Relaxed point defects in Ag2CdSiTeS3 (Cm)

Each is one defect in a periodic cell, named by the atoms that it adds and removes. Nearby atoms may have rearranged, and its site needn't be the most stable one. Unless it was free, the lattice is the bulk crystal's, which may come from another functional.

Co in place of one Si atom (Ag12Cd6CoS18Si5Te6, charge +1, atomic moments summing to 3.4 μB), loosely relaxed in r2SCAN:
48
Lattice="8.126 -3.9693 -5.8899 -8.3459 3.9693 -5.9562 8.236 7.9386 0.0332" pbc="T T T"
S 1.88 2.241 -10.38
S 6.002 6.227 -10.376
Si 1.767 3.962 -9.097
Cd 5.977 3.974 -9.063
Si 5.87 7.944 -9.108
Cd 1.972 -0.001 -9
S 4.22 0.007 -7.81
S 8.25 3.947 -7.787
S 0.031 3.977 -7.843
S 4.149 7.901 -7.843
Te -4.57 3.964 -7.471
Te 7.825 7.931 -7.481
Te -0.454 7.965 -7.497
Te 7.718 -0.004 -7.442
Te 3.684 3.927 -7.446
Te 11.914 4.006 -7.4
Ag -4.14 6.327 -5.967
Ag 8.214 -2.261 -5.868
Ag 3.992 -1.544 -5.911
Ag 3.998 1.557 -5.899
Ag 12.334 1.666 -5.879
Ag -0.126 2.297 -5.947
Ag 8.201 2.252 -5.893
Ag 8.177 5.624 -5.909
Ag -0.124 5.658 -5.947
Ag 4.032 6.267 -5.894
Ag 4.089 9.543 -5.919
Ag 0.005 10.269 -5.905
S 6.062 -2.238 -4.451
S -2.161 2.138 -4.521
S 6.08 5.689 -4.455
S -2.166 5.795 -4.528
S 1.921 1.741 -4.428
S 10.211 1.711 -4.43
S 6.059 2.245 -4.445
S 1.928 6.213 -4.441
S 10.171 6.226 -4.384
S 1.998 9.659 -4.432
Co -2.238 3.971 -3.318
Si 5.947 3.972 -3.186
Si 1.862 7.932 -3.156
Si 1.842 0.018 -3.148
Cd 6.074 0.001 -3.1
Cd 1.91 3.981 -3.066
Cd 10.217 3.957 -3.094
Cd 6.08 7.934 -3.125
S 0.117 0.022 -1.877
S 4.224 4.005 -1.927

Co in place of one Si atom (Ag12Cd6CoS18Si5Te6, charge +3, atomic moments summing to 1.9 μB), loosely relaxed in r2SCAN:
48
Lattice="8.126 -3.9693 -5.8899 -8.3459 3.9693 -5.9562 8.236 7.9386 0.0332" pbc="T T T"
S 1.857 2.264 -10.392
S 6 6.252 -10.39
Cd 1.923 0.012 -9.078
Si 1.753 3.969 -9.09
Si 5.848 7.977 -9.134
Cd 6.043 4.053 -9.025
S 4.227 0.01 -7.903
S 0.07 3.971 -7.76
S 4.131 7.897 -7.847
S 8.308 3.932 -7.749
Te 7.715 -0.008 -7.492
Te 7.796 7.927 -7.489
Te -0.489 7.979 -7.476
Te 3.699 3.948 -7.422
Te -4.524 3.973 -7.388
Te 11.938 3.997 -7.363
Ag 3.899 -1.51 -6.024
Ag 3.919 1.538 -6.016
Ag 8.161 -2.227 -5.873
Ag 12.328 1.607 -5.863
Ag -0.155 2.217 -5.903
Ag 8.142 2.222 -5.89
Ag 8.181 5.639 -5.906
Ag -0.157 5.719 -5.908
Ag 4.047 6.331 -5.9
Ag -4.133 6.374 -5.941
Ag 4.106 9.503 -5.91
Ag 0.008 10.267 -5.908
S 6.012 -2.204 -4.47
S -2.168 2.1 -4.464
S 6.006 2.209 -4.461
S 6.084 5.663 -4.466
S -2.178 5.829 -4.471
S 1.948 1.722 -4.435
S 10.19 1.712 -4.425
S 1.942 6.202 -4.444
S 10.196 6.228 -4.381
S 2.007 9.646 -4.437
Co -2.228 3.967 -3.368
Si 5.942 3.939 -3.206
Si 1.885 7.922 -3.164
Si 1.913 0.011 -3.128
Cd 6.132 -0.002 -3.069
Cd 1.942 3.964 -3.105
Cd 10.197 3.955 -3.106
Cd 6.155 7.853 -3.083
S 4.222 4.013 -1.921
S 0.189 0.035 -1.848

Co in place of one Si atom (Ag12Cd6CoS18Si5Te6, charge -3, atomic moments summing to 1.9 μB), loosely relaxed in r2SCAN:
48
Lattice="8.126 -3.9693 -5.8899 -8.3459 3.9693 -5.9562 8.236 7.9386 0.0332" pbc="T T T"
S 5.963 6.285 -10.413
S 1.874 2.234 -10.308
Cd 5.97 3.967 -9.177
Si 1.761 3.958 -9.053
Si 5.851 7.985 -9.124
Cd 1.954 -0.012 -8.865
S 4.105 7.937 -7.902
S 4.134 0.001 -7.777
S 0.029 3.973 -7.804
S 8.237 3.972 -7.815
Te 7.686 0.001 -7.455
Te -4.592 3.957 -7.452
Te 7.75 7.932 -7.488
Te -0.459 7.958 -7.505
Te 3.702 3.988 -7.447
Te 11.917 3.953 -7.426
Ag 8.267 -2.141 -5.91
Ag 4.04 -1.594 -5.91
Ag 4.044 1.582 -5.896
Ag 12.296 1.623 -5.899
Ag 8.252 2.17 -5.941
Ag -0.053 2.259 -5.868
Ag 8.207 5.638 -5.908
Ag -0.051 5.675 -5.876
Ag 4.052 6.313 -5.907
Ag -4.134 6.376 -5.926
Ag 4.1 9.49 -5.891
Ag -0.002 10.253 -5.903
S -2.171 2.098 -4.567
S -2.166 5.828 -4.571
S 6.085 -2.198 -4.462
S 6.104 2.207 -4.451
S 6.089 5.633 -4.477
S 1.979 1.738 -4.394
S 10.221 1.71 -4.388
S 1.984 6.221 -4.423
S 10.179 6.235 -4.394
S 1.967 9.665 -4.423
Co -2.311 3.964 -3.371
Si 5.972 3.93 -3.192
Si 1.849 7.943 -3.152
Cd 6.083 7.943 -3.229
Si 1.831 0.017 -3.134
Cd 6.074 0.001 -3.065
Cd 10.171 3.973 -3.112
Cd 1.853 3.987 -2.967
S 4.232 3.963 -1.977
S 0.103 0.007 -1.897

Co in place of one Si atom (Ag12Cd6CoS18Si5Te6, charge -2, atomic moments summing to 2.7 μB), loosely relaxed in r2SCAN:
48
Lattice="8.126 -3.9693 -5.8899 -8.3459 3.9693 -5.9562 8.236 7.9386 0.0332" pbc="T T T"
S 5.965 6.222 -10.382
S 1.882 2.236 -10.34
Cd 5.979 3.91 -9.114
Si 1.764 3.959 -9.08
Si 5.846 7.939 -9.109
Cd 1.907 -0.013 -8.933
S 4.104 7.927 -7.884
S 4.068 0.005 -7.753
S 0.028 3.973 -7.841
S 8.248 3.977 -7.811
Te -4.587 3.956 -7.493
Te 3.692 3.981 -7.456
Te 7.749 7.935 -7.478
Te -0.45 7.952 -7.508
Te 7.755 0.001 -7.405
Te 11.915 3.965 -7.431
Ag -4.13 6.313 -5.95
Ag 8.249 -2.208 -5.891
Ag 4.053 -1.615 -5.889
Ag 4.047 1.617 -5.878
Ag 12.314 1.646 -5.906
Ag 8.242 2.224 -5.91
Ag -0.05 2.287 -5.898
Ag 8.184 5.648 -5.903
Ag -0.042 5.652 -5.901
Ag 4.054 6.294 -5.911
Ag 4.104 9.539 -5.913
Ag -0.016 10.232 -5.906
S -2.165 2.154 -4.575
S -2.154 5.79 -4.576
S 6.08 -2.247 -4.453
S 1.961 1.737 -4.412
S 10.235 1.715 -4.405
S 6.097 2.253 -4.446
S 6.079 5.692 -4.449
S 1.979 6.223 -4.435
S 10.17 6.229 -4.408
S 1.971 9.66 -4.443
Co -2.321 3.973 -3.254
Si 1.825 0.012 -3.151
Si 5.969 3.973 -3.178
Si 1.852 7.944 -3.161
Cd 6.089 8.007 -3.183
Cd 6.082 0.001 -3.102
Cd 10.18 3.973 -3.12
Cd 1.881 3.987 -3.011
S 4.234 3.969 -1.954
S 0.108 -0.005 -1.898

Co in place of one Si atom (Ag12Cd6CoS18Si5Te6, atomic moments summing to 2.7 μB), loosely relaxed in r2SCAN:
48
Lattice="8.126 -3.9693 -5.8899 -8.3459 3.9693 -5.9562 8.236 7.9386 0.0332" pbc="T T T"
S 1.887 2.252 -10.388
S 5.992 6.221 -10.392
Si 1.739 3.962 -9.091
Cd 5.982 3.954 -9.089
Si 5.863 7.935 -9.114
Cd 1.935 -0.006 -9.019
S 4.127 7.9 -7.867
S 4.165 0.018 -7.801
S 8.249 3.946 -7.8
S 0.025 3.971 -7.829
Te 3.679 3.934 -7.465
Te -4.564 3.959 -7.467
Te 7.809 7.915 -7.51
Te -0.469 7.978 -7.52
Te 7.675 0.003 -7.416
Te 11.914 4.005 -7.404
Ag -4.091 6.327 -5.957
Ag 8.233 -2.25 -5.863
Ag 4.002 -1.553 -5.906
Ag 4.006 1.58 -5.894
Ag 12.34 1.66 -5.896
Ag -0.07 2.228 -5.919
Ag 8.211 2.268 -5.881
Ag 8.175 5.641 -5.901
Ag -0.059 5.706 -5.924
Ag 4.044 6.266 -5.916
Ag 4.132 9.53 -5.921
Ag 0.018 10.249 -5.903
S 6.059 -2.242 -4.454
S -2.145 2.158 -4.519
S 6.067 5.694 -4.462
S -2.141 5.768 -4.522
S 1.943 1.749 -4.404
S 10.212 1.71 -4.433
S 6.057 2.249 -4.442
S 1.958 6.207 -4.43
S 10.168 6.237 -4.386
S 2.006 9.645 -4.448
Co -2.278 3.965 -3.268
Si 5.938 3.98 -3.181
Si 1.858 7.932 -3.155
Si 1.838 0.021 -3.134
Cd 6.089 -0.001 -3.089
Cd 10.186 3.962 -3.105
Cd 6.087 7.952 -3.144
Cd 1.863 3.988 -3.044
S 0.112 0.03 -1.879
S 4.202 3.994 -1.937

Co in place of one Si atom (Ag12Cd6CoS18Si5Te6, charge +2, atomic moments summing to 2.7 μB), loosely relaxed in r2SCAN:
48
Lattice="8.126 -3.9693 -5.8899 -8.3459 3.9693 -5.9562 8.236 7.9386 0.0332" pbc="T T T"
S 1.89 2.239 -10.395
S 6.004 6.217 -10.376
Si 1.778 3.955 -9.113
Cd 6.029 3.967 -9.067
Si 5.858 7.944 -9.124
Cd 1.936 0.001 -9.03
S 4.191 0.002 -7.82
S 8.297 3.943 -7.766
S 0.067 3.968 -7.827
S 4.141 7.881 -7.84
Te 7.794 7.928 -7.478
Te -0.472 7.978 -7.483
Te 7.706 0.001 -7.429
Te 3.696 3.925 -7.431
Te -4.539 3.973 -7.431
Te 11.927 4.015 -7.369
Ag 3.907 -1.52 -5.952
Ag -0.141 2.283 -5.952
Ag -0.126 5.661 -5.959
Ag -4.119 6.357 -5.972
Ag 8.191 -2.243 -5.86
Ag 3.911 1.533 -5.948
Ag 12.34 1.636 -5.876
Ag 8.169 2.258 -5.874
Ag 8.169 5.624 -5.907
Ag 4.04 6.291 -5.899
Ag 4.098 9.521 -5.928
Ag 0.002 10.273 -5.905
S 6.031 -2.237 -4.461
S -2.154 2.137 -4.52
S 6.022 2.239 -4.457
S 6.083 5.693 -4.451
S -2.151 5.791 -4.53
S 1.916 1.745 -4.412
S 10.215 1.711 -4.431
S 1.942 6.212 -4.442
S 10.168 6.223 -4.366
S 2.008 9.658 -4.441
Co -2.244 3.968 -3.309
Si 5.95 3.965 -3.197
Si 1.885 7.934 -3.168
Si 1.875 0.02 -3.132
Cd 6.109 -0.002 -3.104
Cd 1.914 3.988 -3.067
Cd 10.207 3.95 -3.092
Cd 6.126 7.935 -3.125
S 0.153 0.031 -1.853
S 4.228 4.024 -1.923
